Relaxed point defects in TiVC (I-42d)

Each is one defect in a periodic cell, named by the atoms that it adds and removes. Nearby atoms may have rearranged, and its site needn't be the most stable one. Unless it was free, the lattice is the bulk crystal's, which may come from another functional.

One interstitial Ni atom (C24NiTi24V24), relaxed in PBEsol with the lattice free:
73
Lattice="6.8604 -6.861 -0.0043 6.8974 6.8979 -0.0342 3.4232 3.4292 9.0068" pbc="T T T"
V 3.856 -1.739 0.722
Ti 6.619 -1.71 0.738
C 8.704 -1.685 0.731
V 3.096 1.732 0.736
C 5.099 1.722 0.736
Ti 7.175 1.751 0.724
V 9.942 1.772 0.712
C 11.958 1.771 0.692
Ti 6.639 5.194 0.733
C 8.743 5.173 0.693
Ti 7.159 -5.202 0.788
V 10.713 -1.677 0.763
V 2.05 -0.331 2.147
Ti 8.64 -3.111 2.234
C 5.186 -1.63 2.247
V 8.628 -0.342 2.235
V 5.15 0.382 2.241
V 11.795 0.452 2.161
C 8.591 1.672 2.234
Ti 5.122 3.162 2.23
Ti 12.035 3.191 2.211
Ti 8.649 3.754 2.216
C 1.768 1.684 2.259
C 5.284 5.274 2.319
Ni 6.897 6.504 2.967
C 8.526 -1.693 3.746
Ti 10.614 -1.687 3.739
C 5.236 1.716 3.75
Ti 10.022 1.744 3.743
V 7.251 1.777 3.745
C 12.103 1.763 3.712
V 14.149 1.912 3.723
C 8.505 5.211 3.675
Ti 10.621 5.181 3.715
V 6.512 -1.755 3.755
Ti 3.161 1.712 3.769
V 6.5 4.631 3.986
Ti 8.566 -0.269 5.248
Ti 5.188 0.271 5.242
Ti 12.122 0.278 5.193
C 8.601 1.818 5.242
C 15.472 1.826 5.225
V 12.006 3.08 5.233
V 8.672 3.827 5.222
C 12.047 5.091 5.216
Ti 8.507 6.595 5.199
V 8.643 -3.052 5.253
V 4.984 3.021 5.299
C 5.115 5.035 5.32
C 8.657 -1.708 6.749
V 9.957 1.68 6.733
C 11.964 1.708 6.719
Ti 7.161 1.766 6.734
Ti 14.044 1.763 6.733
Ti 13.474 5.15 6.719
C 8.684 5.174 6.73
V 10.692 5.216 6.72
V 9.951 8.543 6.728
V 10.662 -1.661 6.783
C 5.067 1.675 6.771
Ti 6.594 5.111 6.784
V 8.562 -0.361 8.246
V 12.054 0.385 8.245
C 8.615 1.647 8.23
Ti 5.149 3.139 8.248
Ti 12.029 3.162 8.223
Ti 8.63 3.728 8.231
Ti 15.476 3.747 8.214
C 12.027 5.244 8.219
V 8.587 6.513 8.242
V 12.081 7.249 8.222
C 8.613 8.519 8.248
C 12.004 -1.624 8.274
